Relaxed surfaces of Sc2MgO (R-3m)

Miller indices refer to the conventional cell with roughly a = 3.2 Å, c = 23.0 Å. A slab's termination, or an adsorbate's site, needn't be the most stable one. Unless it was free, the lattice is the bulk crystal's, which may come from another functional.

A (10-14) slab (6 Mg, 6 O and 12 Sc atoms), relaxed in r2SCAN:
24
Lattice="3.2291 0 0 0 8.4999 0 0 0 28.0815" pbc="T T F"
Sc 0 7.566 7.59
O 1.615 0.456 7.685
Mg 1.615 4.737 7.731
Sc 0 1.954 8.138
Sc 1.615 0.247 9.999
O 0 1.791 10.305
Mg 0 6.006 10.256
Sc 1.615 3.261 10.539
Sc 0 1.533 12.482
O 1.615 3.021 12.8
Mg 1.615 7.264 12.793
Sc 0 4.517 13.076
Sc 1.615 2.756 15.006
Mg 0 0.01 15.288
O 0 4.252 15.282
Sc 1.615 5.741 15.599
Sc 0 4.012 17.542
Mg 1.615 1.267 17.825
O 1.615 5.483 17.777
Sc 0 7.026 18.082
Sc 1.615 5.319 19.943
Mg 0 2.536 20.35
O 0 6.817 20.396
Sc 1.615 8.207 20.491

A (0001) slab (2 Mg, 2 O and 4 Sc atoms), relaxed in r2SCAN with the first 3 atoms held:
8
Lattice="3.2291 0 0 -1.6146 2.7965 0 0 0 27.5649" pbc="T T F"
Mg 0 0 12.476
Sc 0 1.864 15.088
O 1.615 0.932 16.296
Sc 0 0 7.415
O 0 1.864 8.684
Sc 1.615 0.932 9.861
Sc 0 0 17.539
Mg 0 1.864 20.079

A (10-17) slab (7 Mg, 7 O and 14 Sc atoms), relaxed in r2SCAN with the first 12 atoms held:
28
Lattice="3.2291 0 0 -1.6146 10.0461 0 0 0 28.7963" pbc="T T F"
Mg 0 3.633 11.703
Sc 1.615 1.041 12.69
Sc 0 8.041 12.841
O 1.615 9.564 12.766
Mg 1.615 5.449 13.829
Sc 0 2.858 14.817
O 1.615 1.334 14.892
Sc 1.615 9.857 14.967
Mg 0 7.266 15.955
Sc 1.615 4.674 16.943
O 0 3.151 17.018
Sc 1.615 1.627 17.094
Mg 0 0.065 7.611
O 1.615 5.881 8.418
Sc 0 7.457 8.487
Sc 0 4.497 8.651
Mg 1.615 1.838 9.608
Sc 1.615 9.272 10.551
Sc 1.615 6.21 10.714
O 0 7.778 10.66
Mg 1.615 9.118 18.131
Sc 0 6.509 19.05
O 1.615 4.936 19.08
Sc 0 3.448 19.227
Mg 1.615 0.934 20.351
Sc 1.615 8.201 21.121
Sc 1.615 5.24 21.202
O 0 6.849 21.367

A (10-11) slab (12 Mg, 12 O and 24 Sc atoms), relaxed in r2SCAN:
48
Lattice="3.2291 0 0 0 15.3902 0 0 0 31.5554" pbc="T T F"
Mg 0 0.129 7.518
Sc 1.615 2.731 8.174
Sc 0 10.289 8.284
O 0 4.002 8.746
O 1.615 11.554 8.774
Sc 0 12.915 9.592
Sc 1.615 5.254 9.66
Mg 1.615 0.269 10.206
Mg 0 7.945 10.224
Sc 0 2.98 10.835
Sc 1.615 10.667 10.869
O 1.615 4.333 11.632
O 0 12.024 11.641
Sc 0 5.633 12.359
Sc 1.615 13.331 12.354
Mg 0 0.639 12.993
Mg 1.615 8.344 13.007
Sc 1.615 3.363 13.602
Sc 0 11.061 13.625
O 0 4.684 14.404
O 1.615 12.373 14.392
Sc 1.615 6.005 15.153
Sc 0 13.695 15.154
Mg 1.615 1.007 15.773
Mg 0 8.72 15.782
Sc 0 3.722 16.402
Sc 1.615 11.422 16.401
O 1.615 5.044 17.151
O 0 12.745 17.164
Sc 1.615 14.057 17.93
Sc 0 6.365 17.953
Mg 0 1.383 18.548
Mg 1.615 9.088 18.562
Sc 1.615 4.095 19.196
Sc 0 11.787 19.202
O 0 5.395 19.923
O 1.615 13.094 19.915
Sc 1.615 6.748 20.721
Sc 0 14.451 20.687
Mg 1.615 1.782 21.331
Mg 0 9.459 21.35
Sc 0 4.474 21.896
Sc 1.615 12.203 21.963
O 1.615 5.726 22.809
O 0 13.563 22.782
Sc 1.615 14.829 23.272
Sc 0 6.997 23.381
Mg 1.615 9.599 24.037
